Relaxed structures: Fm-3m Al(100) on I41/a NbO2(101)

13 cells of Al(100) on 1 of NbO2(101), with [05-1] along [1-1-1]; the film is strained by +4.2% and −4.6% in the plane and +0.5% along its normal. The learned potential PET-MAD placed the film on the substrate, for up to three pairs of terminations. DFT then relaxed up to 6 Å on each side of the interface, with the rest of the substrate held and the rest of the film rigid, and the same atoms of each slab alone.

The interface (78 Al, 80 Nb and 160 O atoms), relaxed in r2SCAN+rVV10:
318
Lattice="10.1292 0 0 0.8843 10.0905 0 0 0 53.76" pbc="T T F"
O 0.945 3.192 7.377
O 6.449 8.143 7.364
O 0.707 0.341 8.063
O 8.221 3.201 8.076
O 6.202 5.37 8.077
O 3.575 8.197 8.067
Nb 9.631 1.875 8.32
Nb 5.019 6.898 8.331
Nb 7.592 9.232 8.348
O 8.15 0.494 8.544
Nb 2.046 4.196 8.455
O 3.502 5.513 8.607
O 5.434 2.696 8.861
O 0.814 7.722 8.871
Nb 6.799 3.905 9.147
Nb 2.175 8.957 9.111
O 5.3 0.012 9.299
O 2.734 2.771 9.498
O 0.689 5.025 9.49
O 8.258 7.812 9.456
Nb 4.08 1.415 9.789
Nb 9.589 6.466 9.846
O 10.158 2.322 10.145
O 2.607 0.036 10.246
O 5.5 7.425 10.16
O 8.084 5.115 10.282
Nb 8.606 1.06 10.665
Nb 4.17 5.978 10.7
O 7.345 2.478 10.812
O 5.445 4.578 10.836
Nb 6.912 8.744 10.836
O 2.685 7.568 10.867
O 0.847 9.588 10.863
Nb 1.379 3.599 11.046
O 4.713 1.985 11.528
O 10.166 7.028 11.633
O 2.693 4.846 11.704
O 8.248 9.829 11.734
Nb 3.315 0.556 12.095
Nb 8.628 5.79 12.131
O 7.304 7.232 12.212
Nb 1.504 8.328 12.155
O 1.918 2.036 12.292
O 9.994 4.245 12.298
O 5.497 9.2 12.277
Nb 6.033 3.199 12.457
O 9.201 1.437 12.7
O 4.568 6.529 12.699
O 7.375 4.428 13.062
O 2.743 9.465 13.09
Nb 0.404 2.698 13.418
O 6.58 1.626 13.572
O 4.508 3.902 13.561
O 1.836 6.772 13.61
O 10.12 8.787 13.602
Nb 5.82 7.66 13.7
Nb 7.889 0.067 13.757
Nb 3.074 5.314 13.782
O 3.705 1.07 14.179
O 9.217 6.12 14.164
O 7.258 8.969 14.328
O 1.722 3.896 14.42
Nb 5.049 2.305 14.773
O 6.584 6.261 14.927
O 4.504 8.53 14.943
O 0.944 1.349 14.978
O 9.223 3.36 14.983
Nb 10.45 7.254 15.101
Nb 3.074 9.978 15.133
Nb 7.875 4.716 15.154
O 8.46 0.784 15.547
O 3.8 5.794 15.667
O 1.748 8.569 15.683
O 6.332 3.488 15.803
Nb 2.473 4.385 16.218
Nb 5.226 7.109 16.249
Nb 7.802 9.646 16.196
O 5.57 0.912 16.367
O 3.719 2.924 16.372
O 1.044 5.833 16.407
O 9.092 8.101 16.423
Nb 9.743 1.967 16.577
O 2.941 0.376 16.93
O 8.418 5.394 17.023
O 0.958 3.202 17.171
O 6.459 8.243 17.186
Nb 6.903 4.206 17.593
Nb 2.474 9.048 17.568
O 5.557 5.575 17.748
Nb 9.857 6.703 17.65
O 3.711 7.591 17.741
O 0.154 0.371 17.789
O 8.212 2.647 17.778
Nb 4.259 1.575 17.932
O 2.804 4.898 18.26
O 8.302 9.935 18.288
O 5.606 2.808 18.546
O 0.975 7.845 18.574
Nb 8.764 1.077 18.902
O 2.74 2.281 19.045
O 4.812 0.005 19.057
O 10.197 5.152 19.094
O 8.351 7.167 19.086
Nb 4.051 6.039 19.184
Nb 7.005 8.537 19.241
Nb 1.305 3.694 19.266
O 7.448 4.499 19.648
O 2.821 9.54 19.663
O 5.49 7.348 19.812
O 10.082 2.276 19.905
Nb 3.281 0.685 20.257
O 4.816 4.641 20.412
O 2.735 6.909 20.427
O 7.454 1.74 20.468
O 10.188 9.819 20.462
Nb 6.106 3.096 20.638
Nb 8.682 5.633 20.585
Nb 1.305 8.357 20.617
O 7.576 9.254 21.032
O 2.031 4.173 21.151
O 10.108 6.948 21.167
O 4.563 1.868 21.287
Nb 0.705 2.764 21.702
Nb 3.457 5.489 21.733
Nb 6.033 8.026 21.681
O 1.951 1.303 21.856
O 9.404 4.213 21.892
O 7.324 6.481 21.907
O 4.685 9.382 21.851
Nb 7.974 0.347 22.061
O 2.057 8.846 22.414
O 6.649 3.773 22.507
O 9.318 1.582 22.655
O 4.691 6.623 22.671
Nb 5.134 2.585 23.077
Nb 8.088 5.082 23.134
Nb 0.705 7.428 23.052
O 3.788 3.955 23.232
O 1.942 5.97 23.225
O 6.443 1.026 23.262
O 9.399 8.841 23.273
Nb 3.375 10.045 23.416
O 1.035 3.277 23.744
O 6.533 8.314 23.772
O 3.837 1.187 24.03
O 9.335 6.224 24.058
Nb 7.88 9.547 24.387
O 0.971 0.661 24.529
O 3.927 8.475 24.541
O 8.428 3.531 24.578
O 6.582 5.546 24.57
Nb 2.282 4.419 24.668
Nb 5.236 6.916 24.725
Nb 9.666 2.074 24.75
O 5.68 2.879 25.132
O 1.052 7.92 25.147
O 3.721 5.728 25.296
O 8.314 0.655 25.389
Nb 2.396 9.155 25.741
O 3.047 3.021 25.896
O 0.966 5.289 25.911
O 8.42 8.198 25.946
O 5.685 0.119 25.952
Nb 4.337 1.476 26.122
Nb 6.913 4.013 26.069
Nb 9.666 6.737 26.101
O 5.808 7.634 26.516
O 0.262 2.553 26.636
O 8.34 5.328 26.651
O 2.794 0.247 26.771
Nb 9.065 1.144 27.186
Nb 1.689 3.868 27.218
Nb 4.264 6.405 27.165
O 2.917 7.762 27.335
O 1.066 9.773 27.34
O 7.636 2.592 27.376
O 5.555 4.86 27.391
Nb 7.09 8.817 27.545
O 10.417 7.226 27.898
O 4.881 2.153 27.991
O 8.434 10.052 28.14
O 2.922 5.002 28.155
Nb 9.066 5.807 28.536
Nb 3.365 0.965 28.561
Nb 6.319 3.462 28.619
O 2.02 2.334 28.716
O 10.303 4.35 28.709
O 5.559 9.496 28.746
O 7.631 7.22 28.758
Nb 1.606 8.424 28.9
O 9.374 1.64 29.233
O 4.786 6.669 29.239
O 7.555 4.637 29.521
O 2.938 9.669 29.509
O 2.2 6.847 29.944
Nb 6.106 7.927 29.857
O 10.196 9.088 30.044
O 4.838 3.959 30.087
O 6.669 1.968 30.174
Nb 0.479 2.79 30.176
Nb 3.446 5.326 30.24
Nb 7.896 0.455 30.273
O 9.39 6.262 30.572
O 3.947 1.318 30.75
O 1.94 4.079 30.789
O 7.365 9.219 30.881
Nb 0.663 7.48 31.202
O 4.754 8.53 31.282
O 1.211 1.375 31.443
O 9.241 3.652 31.418
Nb 7.803 5.171 31.454
O 6.569 6.645 31.492
Nb 5.164 2.539 31.625
Nb 3.414 9.91 31.619
O 3.94 6.064 32.093
O 8.575 0.898 32.175
O 1.886 8.643 32.22
O 6.523 3.925 32.268
Nb 2.406 4.819 32.61
O 9.423 8.194 32.566
Nb 9.969 2.227 32.68
Nb 8.118 9.54 32.746
O 1.086 6.154 32.861
O 3.793 3.434 33.041
Nb 5.113 7.482 33.004
O 6.061 1.321 33.13
O 8.665 5.795 33.067
O 3.176 0.598 33.373
O 6.423 8.713 33.398
O 1.032 3.456 33.687
Nb 2.608 9.287 34.015
O 8.431 2.79 34.105
O 0.368 0.738 34.178
Nb 4.301 1.866 34.155
Nb 7.527 4.635 34.199
Nb 9.656 6.987 34.243
O 6.098 6.109 34.298
Al 7.104 1.702 34.645
O 3.999 7.869 34.629
O 1.177 7.947 34.815
O 6.065 3.218 34.999
Al 1.044 3.735 35.467
Al 9.82 1.068 35.837
Al 8.543 9.21 35.84
Al 6.936 6.766 35.865
Al 4.591 8.156 36.314
Al 5.3 4.036 36.399
Al 9.186 5.317 36.403
Al 2.951 5.436 36.417
Al 5.331 0.474 36.466
Al 0.93 7.443 36.529
Al 3.171 2.31 36.606
Al 2.719 9.926 36.81
Al 9.415 3.058 37.909
Al 7.639 0.899 38.106
Al 5.057 6.237 38.206
Al 6.787 8.553 38.165
Al 7.237 4.667 38.266
Al 10.675 9.394 38.314
Al 0.99 5.394 38.41
Al 8.96 7.088 38.388
Al 2.825 7.732 38.41
Al 5.425 2.361 38.5
Al 3.74 0.063 38.586
Al 1.484 1.691 38.591
Al 3.246 3.962 38.643
Al 9.603 1.227 40.327
Al 7.457 2.787 40.319
Al 6.993 6.647 40.329
Al 8.743 9.01 40.331
Al 5.702 0.435 40.418
Al 5.262 4.37 40.393
Al 9.151 5.081 40.368
Al 3.048 5.933 40.443
Al 0.809 7.434 40.369
Al 4.808 8.198 40.373
Al 2.553 9.736 40.416
Al 3.474 2.001 40.494
Al 1.228 3.583 40.457
Al 3.681 0.062 42.396
Al 7.644 0.838 42.396
Al 1.479 1.615 42.396
Al 5.443 2.391 42.396
Al 9.407 3.167 42.396
Al 3.242 3.943 42.396
Al 7.206 4.719 42.396
Al 1.04 5.495 42.396
Al 5.004 6.272 42.396
Al 8.968 7.048 42.396
Al 2.803 7.824 42.396
Al 6.766 8.6 42.396
Al 10.73 9.376 42.396
Al 5.662 0.451 44.413
Al 9.626 1.227 44.413
Al 3.461 2.003 44.413
Al 7.424 2.78 44.413
Al 1.259 3.556 44.413
Al 5.223 4.332 44.413
Al 9.187 5.108 44.413
Al 3.022 5.884 44.413
Al 6.985 6.661 44.413
Al 0.82 7.437 44.413
Al 4.784 8.213 44.413
Al 8.748 8.989 44.413
Al 2.583 9.765 44.413
Al 3.68 0.061 46.448
Al 7.644 0.837 46.448
Al 1.479 1.613 46.448
Al 5.443 2.389 46.448
Al 9.407 3.166 46.448
Al 3.241 3.942 46.448
Al 7.205 4.718 46.448
Al 1.04 5.494 46.448
Al 5.004 6.271 46.448
Al 8.968 7.047 46.448
Al 2.802 7.823 46.448
Al 6.766 8.599 46.448
Al 10.73 9.375 46.448

The slab of I41/a NbO2(101) alone (80 Nb and 160 O atoms), relaxed in r2SCAN+rVV10:
240
Lattice="10.1292 0 0 0.8843 10.0905 0 0 0 40.96" pbc="T T F"
O 0.945 3.192 6.7
O 6.449 8.143 6.687
O 0.707 0.341 7.386
O 8.221 3.201 7.399
O 6.202 5.37 7.4
O 3.575 8.197 7.39
Nb 9.631 1.875 7.643
Nb 5.019 6.898 7.654
Nb 7.592 9.232 7.671
Nb 2.046 4.196 7.778
O 8.15 0.494 7.867
O 3.502 5.513 7.93
O 5.434 2.696 8.184
O 0.814 7.722 8.195
Nb 2.175 8.957 8.434
Nb 6.799 3.905 8.47
O 5.3 0.012 8.622
O 2.734 2.771 8.821
O 0.689 5.025 8.813
O 8.258 7.812 8.779
Nb 4.08 1.415 9.112
Nb 9.589 6.466 9.169
O 10.158 2.322 9.468
O 5.5 7.425 9.483
O 2.607 0.036 9.569
O 8.084 5.115 9.605
Nb 8.606 1.06 9.988
Nb 4.17 5.978 10.023
O 7.345 2.478 10.135
O 5.445 4.578 10.159
O 2.685 7.568 10.19
Nb 6.912 8.744 10.159
O 0.847 9.588 10.186
Nb 1.379 3.599 10.369
O 4.713 1.985 10.851
O 2.693 4.846 11.028
O 10.166 7.028 10.956
O 8.248 9.829 11.057
Nb 3.315 0.556 11.418
Nb 8.628 5.79 11.454
O 7.304 7.232 11.535
Nb 1.504 8.328 11.478
O 1.918 2.036 11.615
O 9.994 4.245 11.621
O 5.497 9.2 11.6
Nb 6.033 3.199 11.78
O 9.201 1.437 12.024
O 4.568 6.529 12.022
O 7.375 4.428 12.385
O 2.743 9.465 12.413
Nb 0.404 2.698 12.741
O 6.58 1.626 12.896
O 4.508 3.902 12.884
O 1.836 6.772 12.933
O 10.12 8.787 12.925
Nb 5.82 7.66 13.023
Nb 7.889 0.067 13.08
Nb 3.074 5.314 13.105
O 3.705 1.07 13.502
O 9.217 6.12 13.487
O 1.722 3.896 13.743
O 7.258 8.969 13.65
Nb 5.049 2.305 14.096
O 0.944 1.349 14.301
O 9.223 3.36 14.306
O 6.584 6.261 14.251
O 4.504 8.53 14.266
Nb 10.45 7.254 14.424
Nb 7.875 4.716 14.477
Nb 3.074 9.978 14.456
O 8.46 0.784 14.87
O 3.8 5.794 14.99
O 1.748 8.569 15.006
O 6.332 3.488 15.126
Nb 2.473 4.385 15.541
Nb 7.802 9.646 15.52
Nb 5.226 7.109 15.572
O 5.57 0.912 15.69
O 3.719 2.924 15.695
O 1.044 5.833 15.73
O 9.092 8.101 15.746
Nb 9.743 1.967 15.9
O 2.941 0.376 16.253
O 8.418 5.394 16.346
O 0.958 3.202 16.494
O 6.459 8.243 16.509
Nb 6.903 4.206 16.916
Nb 2.474 9.048 16.891
Nb 9.857 6.703 16.973
O 0.154 0.371 17.112
O 8.212 2.647 17.101
O 5.557 5.575 17.071
O 3.711 7.591 17.064
Nb 4.259 1.575 17.255
O 2.804 4.898 17.583
O 8.302 9.935 17.611
O 5.606 2.808 17.869
O 0.975 7.845 17.897
Nb 8.764 1.077 18.225
O 4.812 0.005 18.38
O 2.74 2.281 18.368
O 10.197 5.152 18.417
O 8.351 7.167 18.409
Nb 4.051 6.039 18.507
Nb 1.305 3.694 18.589
Nb 7.005 8.537 18.564
O 7.448 4.499 18.971
O 2.821 9.54 18.986
O 5.49 7.348 19.135
O 10.082 2.276 19.228
Nb 3.281 0.685 19.58
O 4.816 4.641 19.735
O 2.735 6.909 19.75
O 7.454 1.74 19.791
O 10.188 9.819 19.785
Nb 8.682 5.633 19.908
Nb 1.305 8.357 19.94
Nb 6.106 3.096 19.961
O 7.576 9.254 20.355
O 2.031 4.173 20.474
O 10.108 6.948 20.49
O 4.563 1.868 20.61
Nb 0.705 2.764 21.025
Nb 6.033 8.026 21.004
Nb 3.457 5.489 21.057
O 1.951 1.303 21.179
O 9.404 4.213 21.215
O 7.324 6.481 21.23
O 4.685 9.382 21.174
Nb 7.974 0.347 21.384
O 2.057 8.846 21.737
O 6.649 3.773 21.83
O 9.318 1.582 21.979
O 4.691 6.623 21.994
Nb 5.134 2.585 22.4
Nb 0.705 7.428 22.375
Nb 8.088 5.082 22.457
O 1.942 5.97 22.548
O 6.443 1.026 22.585
O 3.788 3.955 22.555
O 9.399 8.841 22.597
Nb 3.375 10.045 22.739
O 1.035 3.277 23.067
O 6.533 8.314 23.095
O 3.837 1.187 23.353
O 9.335 6.224 23.381
Nb 7.88 9.547 23.71
O 0.971 0.661 23.852
O 8.428 3.531 23.901
O 6.582 5.546 23.893
O 3.927 8.475 23.864
Nb 2.282 4.419 23.991
Nb 5.236 6.916 24.048
Nb 9.666 2.074 24.073
O 5.68 2.879 24.455
O 1.052 7.92 24.47
O 3.721 5.728 24.619
O 8.314 0.655 24.712
Nb 2.396 9.155 25.064
O 3.047 3.021 25.219
O 0.966 5.289 25.234
O 5.685 0.119 25.275
O 8.42 8.198 25.269
Nb 4.337 1.476 25.445
Nb 6.913 4.013 25.392
Nb 9.666 6.737 25.424
O 5.808 7.634 25.839
O 0.262 2.553 25.959
O 8.34 5.328 25.974
O 2.794 0.247 26.094
Nb 9.065 1.144 26.509
Nb 1.689 3.868 26.541
Nb 4.264 6.405 26.488
O 7.636 2.592 26.699
O 5.555 4.86 26.714
O 2.917 7.762 26.658
O 1.066 9.773 26.663
Nb 7.09 8.817 26.868
O 10.417 7.226 27.221
O 4.881 2.153 27.314
O 2.922 5.002 27.478
O 8.434 10.052 27.463
Nb 3.365 0.965 27.884
Nb 6.319 3.462 27.942
Nb 9.066 5.807 27.859
O 2.02 2.334 28.039
O 10.303 4.35 28.032
O 7.631 7.22 28.081
O 5.559 9.496 28.069
Nb 1.606 8.424 28.223
O 9.438 1.651 28.531
O 4.732 6.744 28.568
O 7.597 4.6 28.901
O 2.934 9.696 28.869
Nb 6.117 7.925 29.202
O 6.656 1.901 29.438
O 4.817 3.954 29.442
O 2.045 6.972 29.398
O 10.291 9.014 29.379
Nb 7.96 0.488 29.491
Nb 0.523 2.806 29.489
Nb 3.499 5.355 29.469
O 9.47 6.3 29.778
O 1.982 4.122 29.992
O 3.916 1.333 30.064
O 7.439 9.175 30.093
O 1.12 1.537 30.792
O 9.459 3.603 30.761
O 6.742 6.565 30.78
O 4.783 8.579 30.837
Nb 5.28 2.523 30.935
Nb 8.182 5.32 30.931
Nb 10.62 7.463 30.872
Nb 3.49 10.016 30.944
O 8.652 1.007 31.333
O 4.029 6.011 31.306
O 6.792 3.854 31.412
O 1.931 8.752 31.475
Nb 2.538 4.668 31.806
Nb 8.077 9.721 31.843
O 1.279 6.039 32.192
O 5.95 0.983 32.322
O 3.773 3.325 32.304
O 9.346 8.398 32.296
Nb 5.344 7.194 32.447
Nb 9.908 2.166 32.527
O 1.093 3.418 32.772
O 6.702 8.377 32.765
O 3.108 0.535 32.93
O 8.427 5.409 32.953
Nb 9.928 6.78 33.216
Nb 4.532 1.857 33.307
Nb 2.459 9.2 33.299
Nb 6.766 3.903 33.353
O 5.814 5.596 33.435
O 0.415 0.711 33.531
O 8.39 2.799 33.5
O 3.952 7.92 33.493
O 1.072 7.879 34.125
O 5.636 2.877 34.541

The strained slab of Fm-3m Al(100) alone (78 Al atoms), relaxed in r2SCAN+rVV10:
78
Lattice="10.1292 0 0 0.8843 10.0905 0 0 0 24" pbc="T T F"
Al 5.769 0.422 6.994
Al 9.733 1.199 6.994
Al 3.568 1.975 6.994
Al 7.532 2.751 6.994
Al 1.367 3.527 6.994
Al 5.33 4.303 6.994
Al 9.294 5.08 6.994
Al 3.129 5.856 6.994
Al 7.093 6.632 6.994
Al 0.927 7.408 6.994
Al 4.891 8.184 6.994
Al 8.855 8.961 6.994
Al 2.69 9.737 6.994
Al 3.788 0.034 9.018
Al 7.751 0.81 9.018
Al 1.586 1.587 9.018
Al 5.55 2.363 9.018
Al 9.514 3.139 9.018
Al 3.348 3.915 9.018
Al 7.312 4.691 9.018
Al 1.147 5.468 9.018
Al 5.111 6.244 9.018
Al 9.075 7.02 9.018
Al 2.909 7.796 9.018
Al 6.873 8.572 9.018
Al 10.837 9.348 9.018
Al 5.769 0.422 11.017
Al 9.733 1.198 11.017
Al 3.567 1.974 11.017
Al 7.531 2.751 11.017
Al 1.366 3.527 11.017
Al 5.33 4.303 11.017
Al 9.294 5.079 11.017
Al 3.128 5.856 11.017
Al 7.092 6.632 11.017
Al 0.927 7.408 11.017
Al 4.891 8.184 11.017
Al 8.855 8.96 11.017
Al 2.689 9.736 11.017
Al 3.786 0.034 13.01
Al 7.75 0.81 13.01
Al 1.585 1.586 13.01
Al 5.548 2.363 13.01
Al 9.512 3.139 13.01
Al 3.347 3.915 13.01
Al 7.311 4.691 13.01
Al 1.145 5.467 13.01
Al 5.109 6.244 13.01
Al 9.073 7.02 13.01
Al 2.908 7.796 13.01
Al 6.872 8.572 13.01
Al 10.836 9.348 13.01
Al 5.767 0.423 15.027
Al 9.731 1.199 15.027
Al 3.566 1.975 15.027
Al 7.53 2.752 15.027
Al 1.364 3.528 15.027
Al 5.328 4.304 15.027
Al 9.292 5.08 15.027
Al 3.127 5.856 15.027
Al 7.091 6.633 15.027
Al 0.925 7.409 15.027
Al 4.889 8.185 15.027
Al 8.853 8.961 15.027
Al 2.688 9.737 15.027
Al 3.786 0.033 17.062
Al 7.75 0.809 17.062
Al 1.584 1.585 17.062
Al 5.548 2.361 17.062
Al 9.512 3.138 17.062
Al 3.347 3.914 17.062
Al 7.311 4.69 17.062
Al 1.145 5.466 17.062
Al 5.109 6.242 17.062
Al 9.073 7.019 17.062
Al 2.908 7.795 17.062
Al 6.871 8.571 17.062
Al 10.835 9.347 17.062
